Relaxed structures: Fm-3m RbBr(110) on Fd-3m Gd2Ti2O7(110)

2 cells of RbBr(110) on 1 of Gd2Ti2O7(110), with [001] along [1-10]; the film is strained by +4.5% and +4.5% in the plane and −3.5% along its normal. The learned potential PET-MAD placed the film on the substrate, for up to three pairs of terminations. DFT then relaxed up to 6 Å on each side of the interface, with the rest of the substrate held and the rest of the film rigid, and the same atoms of each slab alone.

The interface (16 Br, 24 Gd, 84 O, 16 Rb and 24 Ti atoms), relaxed in r2SCAN+rVV10:
164
Lattice="7.1646 0 0 0 10.1322 0 0 0 53.76" pbc="T T F"
O 2.019 7.668 6.891
O 5.14 7.67 6.889
Ti 3.579 8.652 7.241
Gd 7.162 9.117 7.215
O 2.165 0.037 7.422
O 5.001 0.038 7.422
O 0.003 0.844 8.554
O 3.583 1.971 8.829
O -0.001 4.925 8.768
O 3.581 5.237 8.836
Ti 1.88 1.105 8.921
Ti 5.284 1.106 8.919
Gd 1.806 6.44 8.864
Gd 5.359 6.439 8.864
O 7.163 7.857 8.897
O 3.582 8.11 8.954
O 1.452 2.629 10.144
O 5.713 2.629 10.141
Gd 3.585 3.728 10.339
Ti 0 3.934 10.32
O 2.018 10.125 10.354
O 5.145 10.126 10.353
Gd 0.002 8.747 10.842
Ti 3.584 8.808 10.811
O 1.447 5.11 10.958
O 5.716 5.109 10.955
O 2.129 7.631 10.999
O 5.037 7.632 11.001
O 3.581 2.607 12.341
Gd 1.729 1.419 12.413
Gd 5.431 1.415 12.417
O 7.163 3.006 12.404
Ti 1.809 6.254 12.43
Ti 5.376 6.258 12.431
O 0 7.163 12.444
O 3.583 9.737 12.405
O 7.163 0.065 12.462
O 3.585 5.589 12.467
O 1.461 5.066 13.863
O 5.704 5.066 13.863
O 2.122 7.599 13.863
O 5.043 7.599 13.863
Ti 0 3.8 14.194
Gd 3.582 3.8 14.194
Gd 0 8.866 14.194
Ti 3.582 8.866 14.194
O 2.122 0 14.524
O 5.043 0 14.524
O 1.461 2.533 14.524
O 5.704 2.533 14.524
O 0 0.468 15.985
Ti 1.791 1.266 15.985
Ti 5.373 1.266 15.985
O 3.582 2.066 15.985
O 0 4.598 15.985
O 3.582 5.066 15.985
Gd 1.791 6.333 15.985
Gd 5.373 6.333 15.985
O 0 7.599 15.985
O 3.582 8.067 15.985
O 2.122 0 17.445
O 5.043 0 17.445
O 1.461 2.533 17.445
O 5.704 2.533 17.445
Ti 0 3.8 17.776
Gd 3.582 3.8 17.776
Gd 0 8.866 17.776
Ti 3.582 8.866 17.776
O 1.461 5.066 18.107
O 5.704 5.066 18.107
O 2.122 7.599 18.107
O 5.043 7.599 18.107
O 0 0 19.567
Gd 1.791 1.266 19.567
Gd 5.373 1.266 19.567
O 3.582 2.533 19.567
O 0 3.001 19.567
O 3.582 5.534 19.567
Ti 1.791 6.333 19.567
Ti 5.373 6.333 19.567
O 0 7.132 19.567
O 3.582 9.665 19.567
O 1.461 5.066 21.028
O 5.704 5.066 21.028
O 2.122 7.599 21.028
O 5.043 7.599 21.028
Ti 0 3.8 21.358
Gd 3.582 3.8 21.358
Gd 0 8.866 21.358
Ti 3.582 8.866 21.358
O 2.122 0 21.689
O 5.043 0 21.689
O 1.461 2.533 21.689
O 5.704 2.533 21.689
O 0.001 0.545 23.095
Ti 1.79 1.194 23.129
Ti 5.376 1.195 23.128
O 3.583 2.064 23.139
O 7.164 4.64 23.143
O 3.582 5.115 23.132
Gd 1.845 6.476 23.157
Gd 5.321 6.474 23.157
O 0 7.689 23.239
O 3.582 8.093 23.153
O 2.106 0.015 24.613
O 5.062 0.012 24.612
O 1.468 2.545 24.576
O 5.699 2.542 24.575
Ti 0 3.712 24.748
Gd 3.586 3.691 24.806
O 1.516 5.044 25.213
O 5.645 5.04 25.214
Gd 7.16 8.813 25.238
Ti 3.587 8.994 25.205
O 2.137 7.658 25.403
O 5.023 7.654 25.405
O 0.002 3.02 26.583
Ti 1.706 6.173 26.618
Ti 5.45 6.159 26.627
Gd 1.798 1.352 26.739
O 7.16 7.044 26.741
Gd 5.374 1.354 26.756
O 3.586 2.769 26.772
O 3.584 9.942 26.775
O 0.005 0.111 26.89
O 3.578 5.793 26.922
O 5.772 5.135 28.152
O 1.397 5.156 28.157
Ti 7.158 3.629 28.276
Gd 3.525 4.088 28.542
O 1.486 2.628 28.707
O 5.722 2.587 28.716
Rb 7.16 6.38 30.425
Rb 0.022 0.926 30.559
Br 3.593 0.894 30.606
Br 3.584 5.912 30.814
Br 0.017 3.604 32.7
Rb 3.602 3.363 32.947
Br 0.015 8.577 32.93
Rb 3.596 8.582 32.901
Rb 0.021 0.939 35.225
Br 3.603 0.939 35.225
Rb 0.021 6.005 35.225
Br 3.603 6.005 35.225
Br 0.021 3.472 37.565
Rb 3.603 3.472 37.565
Br 0.021 8.538 37.565
Rb 3.603 8.538 37.565
Rb 0.021 0.939 39.905
Br 3.603 0.939 39.905
Rb 0.021 6.005 39.905
Br 3.603 6.005 39.905
Br 0.021 3.472 42.246
Rb 3.603 3.472 42.246
Br 0.021 8.538 42.246
Rb 3.603 8.538 42.246
Rb 0.03 0.94 44.644
Rb 0.03 6.006 44.644
Br 3.604 0.941 44.659
Br 3.604 6.007 44.659
Br 0.019 3.476 46.871
Rb 3.605 3.473 46.851
Br 0.019 8.542 46.871
Rb 3.605 8.539 46.851

The strained slab of Fm-3m RbBr(110) alone (16 Br and 16 Rb atoms), relaxed in r2SCAN+rVV10:
32
Lattice="7.1646 0 0 0 10.1322 0 0 0 30.24" pbc="T T F"
Rb 0.041 0.885 7.014
Br 3.61 0.892 6.97
Rb 0.049 5.958 7.013
Br 3.625 5.957 6.975
Br 0.023 3.423 9.215
Rb 3.612 3.417 9.203
Br 0.034 8.486 9.221
Rb 3.626 8.486 9.2
Rb 0.023 0.887 11.624
Br 3.605 0.887 11.624
Rb 0.023 5.953 11.624
Br 3.605 5.953 11.624
Br 0.023 3.42 13.964
Rb 3.605 3.42 13.964
Br 0.023 8.486 13.964
Rb 3.605 8.486 13.964
Rb 0.023 0.887 16.304
Br 3.605 0.887 16.304
Rb 0.023 5.953 16.304
Br 3.605 5.953 16.304
Br 0.023 3.42 18.645
Rb 3.605 3.42 18.645
Br 0.023 8.486 18.645
Rb 3.605 8.486 18.645
Rb 0.033 0.887 21.043
Rb 0.033 5.954 21.043
Br 3.606 0.889 21.058
Br 3.606 5.955 21.058
Rb 3.607 3.42 23.25
Rb 3.607 8.486 23.25
Br 0.022 3.424 23.27
Br 0.022 8.49 23.27
